Relaxed structures: amorphous Zn63In22Al15 oxide

A learned potential made each cell by melting and quenching, and DFT then relaxed it at 0 K.

A cell of the glass, with its volume free (Al6In10O52Zn28), relaxed in r2SCAN+rVV10:
96
Lattice="10.6623 0 0 0 10.6623 0 0 0 10.6623" pbc="T T T"
O 1.34 8.826 0.001
Zn 6.574 5.699 0.163
O 3.89 7.338 0.152
Zn 7.549 0.153 0.257
Zn 4.931 0.42 0.284
Zn 5.915 3.027 0.431
O 3.023 0.366 0.49
Zn 5.359 8.417 0.513
Zn 8.96 3.473 0.596
Zn 0.044 1.391 0.684
O 1.446 2.758 0.679
Zn 3.418 5.596 0.683
Zn 0.525 7.151 0.706
O 7.065 7.491 0.765
O 8.804 1.47 1.005
O 7.274 4.189 1.245
Al 2.049 9.797 1.292
Al 1.123 4.509 1.446
O 4.914 1.947 1.663
O 6.333 10.066 1.674
Zn 2.993 2.213 1.795
O 0.669 0.035 1.932
O 10.225 3.876 2.068
O 2.834 4.351 2.11
O 0.882 6.28 2.331
O 2.673 8.807 2.596
In 7.437 8.248 2.676
Zn 8.611 0.807 2.817
Zn 5.826 0.869 3
In 7.144 4.203 3.325
O 8.707 9.654 3.381
O 2.46 1.39 3.533
O 7.652 6.3 3.49
Al 0.886 0.568 3.593
O 7.222 2.034 3.736
Al 10.258 3.346 3.734
O 10.101 1.573 3.94
In 1.337 7.587 3.942
Zn 4.02 9.082 3.912
In 3.045 4.433 4.147
O 5.221 4.868 4.135
O 5.844 8.402 4.126
O 4.783 0.221 4.522
O 1.074 3.646 4.55
O 8.859 3.962 4.619
O 0.81 9.833 4.628
Zn 6.031 6.596 4.678
O 10.098 7.414 4.882
Al 3.498 1.35 4.963
O 2.062 5.928 5.172
Zn 8.839 6.001 5.198
In 9.545 9.337 5.34
Zn 8.383 1.96 5.38
O 2.956 8.353 5.398
O 3.851 3.008 5.53
Zn 6.176 9.814 5.597
Zn 0.599 4.824 6.018
O 7.976 10.587 5.969
Zn 5.374 4.272 6.075
O 7.04 5.692 6.156
O 2.493 0.935 6.317
In 1.874 9.67 6.605
Zn 2.962 6.826 6.655
O 9.709 5.465 7.027
Zn 2.492 2.702 7.087
O 5.771 8.52 7.072
O 10.559 9.593 7.224
O 8.699 2.274 7.313
O 4.373 5.675 7.255
O 5.653 0.415 7.366
Zn 6.049 6.736 7.55
O 6.102 3.589 7.742
O 1.054 3.765 7.687
In 8.029 4.45 7.856
In 7.703 0.53 8.006
O 1.685 7.052 8.093
Al 4.922 9.628 8.122
O 3.192 9.469 8.244
Zn 5.253 1.972 8.363
Zn 10.367 2.519 8.411
Zn 4.379 4.493 8.737
O 3.521 2.647 8.79
In 0.297 5.623 8.796
O 7.205 6.163 9.005
In 10.559 9.44 9.249
O 0.402 0.942 9.396
Zn 2.744 7.949 9.423
O 8.432 9.8 9.443
O 9.45 4.01 9.476
Zn 8.086 7.768 9.721
O 5.544 9.662 9.744
Zn 2.235 1.665 9.826
O 9.964 7.371 9.825
O 6.526 1.574 9.873
O 4.938 4.641 10.54
O 1.433 5.432 10.594

A cell of the glass, with its volume free (Al8In10O56Zn29), relaxed in r2SCAN+rVV10:
103
Lattice="10.8298 0 0 0 10.8298 0 0 0 10.8298" pbc="T T T"
Zn 5.461 10.602 0.049
O 9.79 1.198 0.068
Zn 10.17 5.8 0.089
O 0.587 4.257 0.214
O 4.176 9.09 0.324
O 0.565 7.294 0.61
Al 0.618 0.933 0.697
O 4.138 5.891 0.706
O 1.199 10.18 1.135
O 3.327 3.278 1.16
Al 8.127 4.146 1.333
O 6.561 4.844 1.442
Zn 8.433 1.086 1.51
Zn 4.61 7.612 1.535
O 6.587 0.351 1.609
In 10.436 8.99 1.644
O 8.556 8.097 1.741
O 9.46 5.199 1.871
Zn 2.952 9.704 1.855
O 0.754 1.876 2.16
Zn 0.265 3.842 2.234
O 3.902 0.498 2.277
In 4.762 4.364 2.265
Zn 1.451 6.759 2.335
O 8.185 2.759 2.379
Zn 2.66 1.981 2.589
O 2.97 7.923 2.725
O 5.945 8.013 2.752
O 9.341 10.658 2.766
Al 5.481 0.976 2.903
In 7.45 9.464 3.015
O 1.629 4.998 3.054
In 9.1 6.635 3.4
O 0.063 7.744 3.445
O 5.286 2.65 3.482
Zn 10.431 1.228 3.762
O 10.397 3.194 4.14
O 4.465 5.302 4.118
O 7.634 5.37 4.224
Zn 6.274 6.722 4.158
O 6.209 10.812 4.212
In 8.328 3.491 4.349
Zn 3.476 7.046 4.366
O 2.627 2.027 4.53
O 8.059 8.097 4.518
Zn 0.868 4.506 4.811
In 4.059 3.453 5.127
Zn 4.954 9.695 5.211
O 0.405 0.28 5.337
Zn 0.435 7.549 5.359
O 5.078 7.722 5.407
O 3.068 10.051 5.408
Al 2.138 0.689 5.541
O 8.398 1.953 5.642
O 10.439 5.778 5.643
Zn 7.128 0.617 6.015
O 2.296 7.28 5.961
O 2.265 4.215 6.196
Zn 8.489 8.353 6.326
Al 10.27 10.329 6.606
O 8.506 10.261 6.82
O 4.951 2.827 6.897
O 10.525 8.584 6.854
Zn 2.814 8.946 6.941
O 5.638 10.607 6.891
Al 5.392 7.169 7.04
O 2.48 1.204 7.234
Zn 9.468 2.21 7.2
Zn 9.968 5.107 7.361
O 4.722 5.592 7.391
In 2.58 5.84 7.414
O 7.051 7.632 7.376
Zn 4.487 1.071 7.713
Zn 1.789 2.958 7.697
O 8.101 4.589 7.753
O 10.544 0.523 8.016
O 10.776 3.394 8.05
O 4.439 8.29 8.023
Al 4.794 4.004 8.172
Zn 6.183 9.36 8.267
O 8.031 1.87 8.561
Zn 7.941 6.341 8.584
O 1.909 9.275 8.669
Zn 1.54 0.316 8.769
O 3.159 3.88 8.938
Al 7.625 3.489 9.045
O 9.92 6.343 9.005
In 0.327 8.008 9.239
In 8.828 0.07 9.252
O 2.179 6.618 9.267
O 5.961 3.928 9.441
O 4.53 0.902 9.614
Zn 3.368 8.274 9.672
O 7.047 9.914 9.858
Zn 10.409 2.968 9.965
O 6.859 6.98 9.996
O 1.545 1.601 10.188
O 9.691 9.184 10.179
Zn 3.448 2.1 10.494
O 8.597 3.858 10.484
Zn 5.875 5.546 10.613
In 2.468 4.969 10.718
Zn 7.903 8.33 10.766

A cell of the glass, with its volume free (Al6In10O53Zn29), relaxed in r2SCAN+rVV10:
98
Lattice="10.5666 0 0 0 10.5666 0 0 0 10.5666" pbc="T T T"
Zn 3.995 8.164 0.041
O 5.79 2.139 0.086
O 10.402 8.748 0.152
O 7.892 10.412 0.164
Zn 0.308 2.974 0.492
Zn 6.771 8.882 0.521
O 8.86 2.771 0.753
O 0.677 1.025 0.989
O 6.73 5.049 0.983
O 2.738 9.354 1.03
O 3.439 2.495 1.12
O 8.22 7.524 1.329
In 9.199 0.816 1.593
O 1.302 4.299 1.603
O 5.459 7.952 1.559
Al 9.779 8.27 1.697
Zn 5.374 1.809 1.92
Zn 7.981 3.767 2.147
In 2.491 0.72 2.176
Al 2.735 3.61 2.381
In 6.743 6.561 2.494
Zn 2.017 8.338 2.527
O 0.381 7.339 2.619
O 9.248 9.608 2.691
O 4.489 0.389 2.823
Zn 0.166 5.303 2.784
Zn 4.899 9.112 3.021
O 6.57 2.784 3.101
O 8.805 5.214 3.077
O 3.888 4.646 3.238
O 9.358 1.713 3.506
O 2.233 2.362 3.577
O 1.483 10.092 3.627
O 3.466 7.938 3.786
Zn 8.258 9.065 4.188
O 6.368 8.797 4.344
In 5.581 4.079 4.421
O 6.309 6.009 4.379
Zn 3.141 6.09 4.404
O 1.235 5.545 4.485
Zn 7.844 2.149 4.576
Zn 0.351 7.32 4.729
In 0.064 0.679 4.79
Zn 8.385 5.512 5.013
Zn 2.731 9.387 5.037
O 9.021 7.396 5.068
In 3.07 1.892 5.408
Zn 5.857 10.201 5.582
O 7.475 3.839 5.657
Zn 5.547 7.269 5.686
O 4.016 0.087 5.776
O 9.299 9.802 5.826
O 7.009 1.064 5.921
O 4.72 3.101 5.989
O 1.581 8.135 5.955
Zn 0.974 4.617 6.125
O 1.568 0.519 6.315
O 3.941 6.067 6.307
O 9.97 2.032 6.41
O 2.141 3.267 6.711
O 9.717 5.117 6.669
Al 8.676 8.263 6.674
O 7.208 7.199 6.937
O 5.11 8.684 7.034
Zn 8.587 0.622 7.123
Zn 8.829 3.408 7.117
Zn 6.216 2.499 7.195
Zn 3.763 4.329 7.248
Zn 0.771 9.332 7.267
Zn 2.701 7.227 7.395
O 9.945 7.816 7.819
In 0.981 1.909 7.953
Zn 7.474 5.644 7.97
O 1.451 5.853 8.018
O 7.775 9.392 8.007
In 3.915 10.256 7.957
Al 10.289 6.105 8.08
Al 6.325 8.319 8.285
O 5.068 1.382 8.374
O 7.947 2.036 8.352
O 2.455 8.868 8.537
O 10.55 0.064 8.589
O 6.441 4.218 8.622
O 3.799 3.845 9.179
O 9.113 5.454 9.195
O 2.713 1.057 9.296
O 0.775 3.462 9.309
Zn 9.165 9.422 9.398
Zn 6.564 0.646 9.488
O 6.54 6.984 9.477
Zn 2.122 4.891 9.638
O 5.402 9.352 9.568
Al 4.085 2.196 9.843
Zn 7.509 3.108 9.936
In 5.223 5.277 10.035
In 1.407 10.051 10.107
O 3.482 6.345 10.213
Zn 8.125 6.181 10.55

A cell of the glass, with its volume free (Al8In10O56Zn29), relaxed in r2SCAN+rVV10:
103
Lattice="10.9092 0 0 0 10.9092 0 0 0 10.9092" pbc="T T T"
O 5.226 0.499 0.17
O 9.933 4.737 0.162
Zn 6.399 9.899 0.336
O 2.02 1.041 0.412
Zn 0.14 3.031 0.485
O 10.365 9.47 0.766
Zn 3.093 7.898 0.945
O 3.811 3.992 1.129
Zn 5.749 4.246 1.07
Zn 9.044 8.123 1.15
Zn 0.641 10.828 1.131
O 1.401 6.943 1.192
O 6.657 2.417 1.358
O 7.185 8.615 1.51
Zn 2.743 2.376 1.637
In 8.565 1.505 1.748
Zn 8.811 5.029 1.747
O 6.978 5.494 1.692
O 10.622 1.537 1.767
Zn 2.4 5.245 1.773
O 1.18 3.637 2.001
O 4.238 6.935 2.038
Zn 6.142 7.093 2.297
O 9.675 6.761 2.428
O 9.14 3.322 2.816
In 5.666 1.561 3.01
Zn 0.666 7.391 2.952
O 3.693 1.92 3.218
Al 0.089 2.76 3.151
Zn 7.416 9.569 3.224
O 5.671 10.422 3.265
O 8.602 0.228 3.355
O 1.947 5.955 3.589
O 0.887 9.203 3.689
Zn 3.787 6.553 3.859
O 1.046 1.582 4.126
Zn 10.164 10.133 4.094
In 8.777 6.883 4.29
O 6.162 7.586 4.332
O 6.987 2.34 4.37
Al 8.457 3.462 4.548
Al 2.727 1.464 4.599
O 8.631 8.866 4.618
O 10.585 3.686 4.696
O 7.885 5.114 4.728
Zn 0.853 5.15 4.897
O 3.32 8.151 5.047
In 5.016 9.436 4.952
Al 1.984 9.339 5.069
O 3.104 10.717 5.112
Zn 7.951 0.793 5.278
O 10.562 6.737 5.274
O 4.462 5.523 5.396
O 9.843 0.085 5.817
Zn 10.728 2.03 5.831
In 6.419 6.015 5.9
O 3.216 2.473 5.971
O 8.787 2.551 6.102
O 6.488 10.317 6.251
Zn 4.424 3.82 6.402
Zn 3.344 6.726 6.486
Zn 8.099 9.121 6.51
O 1.721 5.67 6.629
O 1.09 9.211 6.61
O 6.258 4.149 7.037
O 7.686 7.245 7.082
O 0.842 1.214 7.203
In 0.02 6.92 7.214
Al 10.865 10.52 7.252
Zn 2.825 1.331 7.459
Zn 7.578 2.702 7.533
O 3.835 7.748 7.985
O 9.327 9.743 8.018
Zn 5.637 10.601 8.059
In 1.808 4.395 8.22
O 4.094 4.586 8.29
O 3.737 10.842 8.382
O 10.646 5.104 8.466
In 2.39 9.112 8.559
O 6.798 1.282 8.655
Al 6.046 4.466 8.823
O 0.729 7.723 8.935
O 2.371 2.594 9.028
O 7.868 4.107 8.997
O 0.712 10.41 9.005
Zn 8.194 10.813 9.132
In 7.378 7.42 9.162
Zn 3.93 6.367 9.311
O 6.681 9.376 9.331
Zn 0.863 1.377 9.354
Al 9.525 4.1 9.426
O 5.884 6.083 9.566
O 10.27 2.521 9.697
Zn 10.344 9.105 9.767
O 2.275 5.436 10.024
O 5.602 3.257 10.07
Zn 3.629 3.592 10.133
O 9.186 7.416 10.185
Zn 3.498 0.106 10.476
Al 6.406 1.696 10.494
In 0.317 6.333 10.464
O 3.037 9.15 10.562
O 7.891 0.611 10.902

A cell of the glass, with its volume free (Al6In10O53Zn29), relaxed in r2SCAN+rVV10:
98
Lattice="10.7411 0 0 0 10.7411 0 0 0 10.7411" pbc="T T T"
Zn 10.667 8.816 0.192
O 9.154 10.139 0.44
O 10.263 6.912 0.539
Zn 4.156 5.975 0.566
Zn 9.653 1.241 0.689
Zn 5.177 9.332 0.692
O 3.907 4.087 0.924
O 0.846 4.177 1.096
Zn 2.453 2.616 1.253
In 1.378 6.179 1.311
O 3.36 0.747 1.438
O 7.447 7.328 1.412
O 4.682 7.647 1.737
Zn 1.951 10.203 1.75
O 6.198 10.396 1.81
Zn 7.923 9.788 2.009
Zn 9.069 6.339 2.06
O 8.84 4.458 2.212
O 1.515 8.257 2.166
O 9.859 1.696 2.494
Zn 4.946 0.848 2.633
Al 6.139 7.161 2.639
Zn 7.176 3.859 2.825
In 10.662 3.596 2.857
In 3.996 4.141 3.044
Zn 3.209 7.814 3.014
O 5.591 2.666 3.053
O 5.916 5.483 3.098
O 2.584 5.841 3.07
O 2.112 2.892 3.167
O 9.283 9.718 3.363
O 1.094 10.681 3.503
Al 10.156 0.472 3.696
Zn 0.381 8.662 3.732
O 9.733 7.053 3.789
O 6.572 8.145 4.002
Zn 2.456 1.259 4.115
O 4.116 0.347 4.475
Zn 8.395 8.352 4.556
O 3.739 7.922 4.82
O 6.86 0.243 4.883
Zn 6.202 2.052 4.85
O 7.386 3.719 4.865
O 10.608 4.241 4.852
Zn 5.431 9.486 4.918
O 4.244 4.579 5.1
Zn 6.106 5.25 5.08
Zn 3.11 6.136 5.118
O 9.895 1.021 5.327
In 0.043 6.314 5.485
O 0.783 8.245 5.615
O 2.402 2.184 6.065
Zn 1.226 3.694 6.225
In 8.937 3.796 6.173
In 8.222 0.138 6.357
Zn 2.908 8.621 6.422
O 1.842 5.515 6.482
O 8.451 8.764 6.484
Zn 0.633 0.994 6.635
O 5.342 2.28 6.594
In 3.795 0.659 6.71
Zn 3.873 3.584 6.687
O 6.338 6.04 6.781
O 4.712 9.497 6.802
O 9.383 5.778 6.953
O 1.887 10.364 7.11
Zn 7.865 7.098 7.154
O 10.596 2.832 7.333
Zn 0.541 8.938 7.474
O 7.937 2.545 7.611
O 9.703 0.334 8.012
O 2.218 7.632 8.006
O 6.973 0.254 8.207
Al 6.172 1.905 8.17
O 3.711 4.712 8.307
Al 9.443 2.049 8.403
Al 2.303 5.872 8.381
In 5.937 5.123 8.544
Zn 5.441 9.719 8.569
O 4.477 1.153 8.701
O 0.809 5.061 8.919
O 10.116 8.378 8.905
O 7.933 6.312 9.203
In 9.968 6.278 9.158
In 8.507 9.782 9.183
O 5.948 3.249 9.322
Zn 4.04 3.185 9.801
Zn 2.532 8.42 9.778
O 6.804 8.814 9.837
O 4.088 9.49 9.94
O 9.777 2.449 10.04
Zn 0.72 3.459 9.977
Zn 3.088 0.492 10.062
O 2.284 2.317 10.054
O 5.542 6.345 10.124
O 2.541 6.527 10.328
Al 7.011 7.188 10.429
O 1.458 9.907 10.595

A cell of the glass, with its volume free (Al7In11O56Zn29), relaxed in r2SCAN+rVV10:
103
Lattice="10.876 0 0 0 10.876 0 0 0 10.876" pbc="T T T"
Zn 1.834 1.548 0.077
O 10.667 5.281 0.096
O 8.71 0.263 0.154
O 10.159 7.866 0.435
Al 0.827 6.799 0.467
Zn 3.585 8.331 0.724
O 6.044 0.022 0.755
O 4.211 3.499 0.801
Zn 8.86 4.729 0.751
In 10.44 9.942 0.891
O 7.699 6.204 1.043
O 4.673 6.68 1.025
Zn 8.267 1.953 1.115
O 1.687 8.256 1.062
Zn 0.688 3.889 1.319
Al 4.414 0.184 1.362
O 9.811 3.163 1.611
O 1.87 5.498 1.672
O 1.846 2.408 1.986
Zn 7.318 10.534 2.102
Zn 6.08 6.116 2.205
In 8.947 7.465 2.207
O 3.746 9.624 2.18
Al 3.559 2.841 2.25
O 8.901 9.551 2.549
O 4.276 1.352 2.693
O 0.554 10.472 2.671
O 8.163 1.473 2.992
In 1.82 8.795 3.112
O 10.87 7.461 3.235
O 6.463 4.537 3.259
Al 2.553 5.554 3.327
Zn 1.607 1.087 3.487
O 3.682 4.148 3.461
O 7.251 7.335 3.559
In 9.521 3.014 3.694
O 9.5 5.146 3.656
O 6.122 10.422 3.658
O 3.024 7.18 3.802
Zn 4.305 10.318 4.025
In 9.881 10.645 4.243
Zn 6.858 1.247 4.444
Al 5.202 4.15 4.403
Zn 7.696 5.597 4.37
Al 10.792 6.123 4.362
O 1.341 5.099 4.515
O 0.055 1.668 4.555
O 2.532 10.563 4.603
In 6.955 8.933 4.861
O 5.753 2.656 5.258
O 8.051 10.778 5.331
O 5.123 5.5 5.504
Zn 4.025 7.214 5.476
O 8.802 2.719 5.647
O 5.016 8.874 5.75
O 10.801 9.624 5.814
O 10.483 6.724 5.966
O 7.973 5.325 6.214
Zn 7.29 3.526 6.353
Zn 2.011 4.949 6.412
O 8.226 8.392 6.52
Zn 2.622 10.855 6.482
Al 10.022 8.28 6.58
In 10.415 2.194 6.816
Zn 4.985 2.248 7.088
O 3.438 3.669 7.112
Zn 9.756 5.299 7.08
O 3.053 6.506 7.074
Zn 8.007 10.458 7.241
O 0.442 4.198 7.283
O 1.258 1.214 7.393
Zn 7.56 6.785 7.396
In 4.796 5.235 7.59
Zn 5.413 8.96 7.678
O 3.867 0.916 7.754
O 9.534 0.474 7.912
O 6.296 3.503 7.995
O 5.821 7.083 8.021
O 2.369 9.517 7.999
Zn 2.493 2.44 8.286
O 10.36 8.383 8.318
In 0.44 10.258 8.261
O 6.416 10.469 8.273
Zn 2.635 7.681 8.579
O 8.709 5.815 8.749
O 9.672 3.002 8.876
Zn 7.983 3.96 8.981
Zn 3.764 10.465 9.208
Zn 0.271 4.293 9.309
Zn 9.155 7.539 9.644
Zn 9.616 1.309 9.7
O 4.999 5.174 9.697
O 4.274 8.572 9.726
O 1.904 6.464 9.907
O 1.888 3.321 9.987
Zn 7.038 10.279 10.094
In 5.918 7.124 10.194
O 7.504 8.404 10.166
O 0.46 0.29 10.279
Zn 5.763 3.63 10.681
O 3.444 0.551 10.828
O 7.567 3.341 10.827
In 3.212 5.111 10.81
